Relaxed structures: Cm ScAl3N4(010) [wurtzite (11-20)] on P2/c GdTaO4(001)

1 cell of ScAl3N4(010) on 2 of GdTaO4(001), with [001] along [010]; the film is strained by +1.7% and −2.3% in the plane and +0.4% along its normal. The learned potential PET-MAD placed the film on the substrate, for up to three pairs of terminations. DFT then relaxed up to 6 Å on each side of the interface, with the rest of the substrate held and the rest of the film rigid, and the same atoms of each slab alone.

The interface (36 Al, 14 Gd, 48 N, 56 O, 12 Sc and 14 Ta atoms), relaxed in r2SCAN+rVV10:
180
Lattice="0 5.4617 0 -10.282 0 0 0 0 50.4" pbc="T T F"
O -10.032 2.74 6.78
O -4.891 2.74 6.78
O -6.906 5.14 6.963
O -1.765 5.14 6.963
Ta -5.8 3.945 7.827
Ta -0.659 3.945 7.827
Gd -8.4 1.294 7.879
Gd -3.26 1.294 7.879
O -9.615 5.08 8.576
O -4.474 5.08 8.576
O -7.12 2.975 8.917
O -1.979 2.975 8.917
O -9.792 2.45 9.383
O -4.651 2.45 9.383
O -7.186 0.409 9.647
O -2.045 0.409 9.647
Ta -6 1.624 10.471
Ta -0.859 1.624 10.471
Gd -8.588 4.163 10.461
Gd -3.448 4.163 10.461
O -9.991 0.396 11.27
O -4.85 0.396 11.27
O -7.353 2.407 11.686
O -2.212 2.407 11.686
O -10.112 3.023 11.889
O -4.971 3.023 11.889
O -7.5 5.005 12.312
O -2.359 5.005 12.312
Gd -8.889 1.283 13.094
Gd -3.748 1.283 13.094
Ta -6.319 3.785 13.094
Ta -1.178 3.785 13.094
O -10.278 5.005 13.877
O -5.137 5.005 13.877
O -7.653 3.068 14.372
O -2.512 3.068 14.372
O -5.294 2.394 14.461
O -0.153 2.394 14.461
O -7.81 0.457 14.957
O -2.669 0.457 14.957
Ta -6.628 1.676 15.739
Ta -1.487 1.676 15.739
Gd -9.199 4.179 15.739
Gd -4.058 4.179 15.739
O -5.447 0.457 16.522
O -0.306 0.457 16.522
O -7.962 2.394 17.017
O -2.821 2.394 17.017
O -5.604 3.068 17.106
O -0.463 3.068 17.106
O -8.119 5.005 17.601
O -2.978 5.005 17.601
Gd -9.508 1.283 18.384
Gd -4.367 1.283 18.384
Ta -6.938 3.785 18.384
Ta -1.797 3.785 18.384
O -5.756 5.005 19.166
O -0.615 5.005 19.166
O -8.28 3.064 19.639
O -3.127 3.068 19.628
O -5.922 2.37 19.731
O -0.768 2.383 19.781
O -8.442 0.459 20.266
O -3.319 0.489 20.305
Ta -7.242 1.688 21.014
Gd -9.824 4.149 21.04
Gd -4.671 4.244 21.05
Ta -2.099 1.712 21.056
O -1.005 0.363 21.847
O -6.09 0.485 21.919
O -3.514 2.59 22.148
O -8.636 2.441 22.234
O -6.29 3.094 22.283
O -1.078 2.909 22.449
O -8.626 4.945 22.863
O -3.607 5.042 23.096
Gd -10.005 1.14 23.566
Gd -4.982 1.507 23.609
Ta -7.571 3.626 23.757
Ta -2.424 3.745 23.774
O -2.87 2.003 24.403
O -0.727 4.444 24.402
O -7.939 1.913 24.56
O -5.77 3.635 24.6
N -8.203 4.599 25.528
Sc -2.272 0.795 25.799
N -3.025 4.307 25.771
N -5.538 0.748 25.905
Al -7.427 0.833 25.9
N -0.237 0.992 25.944
Al -4.891 4.446 25.938
Al -10.061 4.657 25.931
Sc -7.453 3.596 27.26
Al -4.898 1.708 27.433
N -3.012 1.789 27.383
Al -2.334 3.521 27.38
N -0.343 3.627 27.426
N -8.039 1.653 27.468
Al -9.95 1.806 27.477
N -5.398 3.534 27.504
N -8.131 4.546 28.922
Al -7.411 0.812 29.033
Sc -2.302 0.843 29.016
N -2.894 4.338 29.007
Al -10.014 4.52 29.031
N -5.453 0.793 29.054
N -0.218 0.891 29.06
Al -4.807 4.427 29.06
N -8.016 1.622 30.634
Al -9.925 1.732 30.646
Al -4.876 1.736 30.642
N -2.996 1.825 30.625
Al -2.276 3.541 30.62
Sc -7.445 3.59 30.589
N -0.302 3.565 30.623
N -5.364 3.571 30.656
Al -7.425 0.801 32.235
N -5.453 0.811 32.234
Sc -2.281 0.852 32.235
N -0.194 0.853 32.234
Al -4.778 4.447 32.234
N -2.866 4.354 32.235
Al -10.01 4.473 32.234
N -8.144 4.553 32.235
N -8.007 1.623 33.843
Al -9.919 1.716 33.842
Al -4.869 1.742 33.842
N -3.003 1.822 33.842
Al -2.284 3.532 33.843
N -0.312 3.541 33.841
Sc -7.422 3.583 33.842
N -5.335 3.584 33.842
N -5.453 0.811 35.449
Sc -2.281 0.852 35.45
N -0.194 0.853 35.449
Al -4.778 4.447 35.45
Al -10.01 4.473 35.45
Al -7.425 0.801 35.45
N -2.866 4.354 35.45
N -8.144 4.553 35.45
N -8.007 1.623 37.058
Al -9.919 1.716 37.057
Al -4.869 1.742 37.057
N -3.003 1.822 37.058
Al -2.284 3.532 37.058
N -0.312 3.541 37.057
Sc -7.422 3.583 37.058
N -5.335 3.584 37.057
Al -7.425 0.801 38.665
N -5.453 0.811 38.664
Sc -2.281 0.852 38.665
N -0.194 0.853 38.665
Al -4.778 4.447 38.665
N -2.866 4.354 38.666
Al -10.01 4.473 38.665
N -8.144 4.553 38.665
Al -9.929 1.728 40.217
Al -4.866 1.759 40.226
N -5.358 3.592 40.232
N -0.312 3.554 40.248
N -8.018 1.631 40.267
N -2.986 1.801 40.324
Al -2.292 3.53 40.259
Sc -7.439 3.605 40.325
N -5.458 0.843 41.844
N -0.246 0.841 41.804
Al -7.43 0.862 41.92
N -2.95 4.336 41.87
Al -10.009 4.5 41.856
Al -4.865 4.477 41.863
Sc -2.331 0.818 42.003
N -8.138 4.585 41.991
Al -9.844 1.919 43.12
Al -4.798 1.98 43.194
Al -2.199 3.366 43.248
N -0.393 3.517 43.319
N -5.565 3.589 43.321
N -8.082 1.751 43.428
N -3.052 1.833 43.605
Sc -7.501 3.661 43.695

The strained slab of Cm ScAl3N4(010) [wurtzite (11-20)] alone (36 Al, 48 N and 12 Sc atoms), relaxed in r2SCAN+rVV10:
96
Lattice="0 5.4617 0 -10.282 0 0 0 0 32" pbc="T T F"
Sc -2.36 0.959 6.941
N -8.207 4.585 7.021
N -2.938 4.513 7.233
N -5.544 0.795 7.335
N -0.439 0.869 7.35
Al -7.346 0.656 7.38
Al -9.948 4.724 7.461
Al -4.7 4.667 7.54
N -3.006 1.875 8.641
Sc -7.476 3.56 8.626
Al -2.286 3.603 8.726
N -8.091 1.624 8.774
Al -10.005 1.763 8.797
Al -4.872 1.783 8.794
N -0.323 3.587 8.809
N -5.398 3.584 8.853
Sc -2.297 0.873 10.277
N -8.123 4.545 10.305
Al -7.423 0.813 10.382
N -5.446 0.831 10.408
N -0.217 0.874 10.421
N -2.885 4.366 10.383
Al -10.005 4.506 10.419
Al -4.792 4.462 10.445
N -2.97 1.818 11.947
N -8.014 1.625 11.982
Al -9.926 1.73 11.996
Al -4.85 1.747 11.997
Al -2.267 3.547 11.973
Sc -7.433 3.588 11.953
N -5.349 3.579 12.013
N -0.296 3.558 11.992
Al -7.415 0.807 13.587
N -5.443 0.817 13.586
Sc -2.271 0.858 13.587
N -0.185 0.859 13.587
N -2.856 4.361 13.588
Al -10 4.48 13.587
Al -4.769 4.453 13.587
N -8.134 4.559 13.587
N -7.997 1.63 15.195
Al -9.91 1.722 15.194
Al -4.859 1.749 15.194
N -2.993 1.828 15.195
Al -2.274 3.538 15.195
N -0.302 3.548 15.194
Sc -7.412 3.589 15.195
N -5.326 3.59 15.194
Al -7.415 0.807 16.803
N -5.443 0.817 16.802
Sc -2.271 0.858 16.803
N -0.185 0.859 16.802
N -2.856 4.361 16.803
Al -10 4.48 16.802
Al -4.769 4.453 16.802
N -8.134 4.559 16.803
N -7.997 1.63 18.41
Al -9.91 1.722 18.41
Al -4.859 1.749 18.41
N -2.993 1.828 18.41
Al -2.274 3.538 18.41
N -0.302 3.548 18.409
Sc -7.412 3.589 18.41
N -5.326 3.59 18.41
Al -7.415 0.807 20.018
N -5.443 0.817 20.017
Sc -2.271 0.858 20.018
N -0.185 0.859 20.017
N -2.856 4.361 20.018
Al -10 4.48 20.017
Al -4.769 4.453 20.017
N -8.134 4.559 20.018
N -8.009 1.638 21.62
Al -9.919 1.735 21.569
Al -4.857 1.765 21.578
Al -2.282 3.536 21.611
N -5.348 3.598 21.585
N -0.302 3.56 21.601
N -2.976 1.807 21.676
Sc -7.429 3.611 21.678
N -5.448 0.849 23.197
N -0.236 0.847 23.157
N -2.94 4.343 23.222
Al -9.999 4.507 23.209
Al -4.856 4.484 23.216
Al -7.42 0.869 23.273
N -8.128 4.591 23.344
Sc -2.322 0.824 23.356
Al -9.834 1.925 24.473
Al -4.788 1.986 24.546
Al -2.189 3.373 24.601
N -0.384 3.524 24.671
N -5.556 3.596 24.673
N -8.072 1.758 24.781
N -3.043 1.84 24.957
Sc -7.492 3.667 25.047
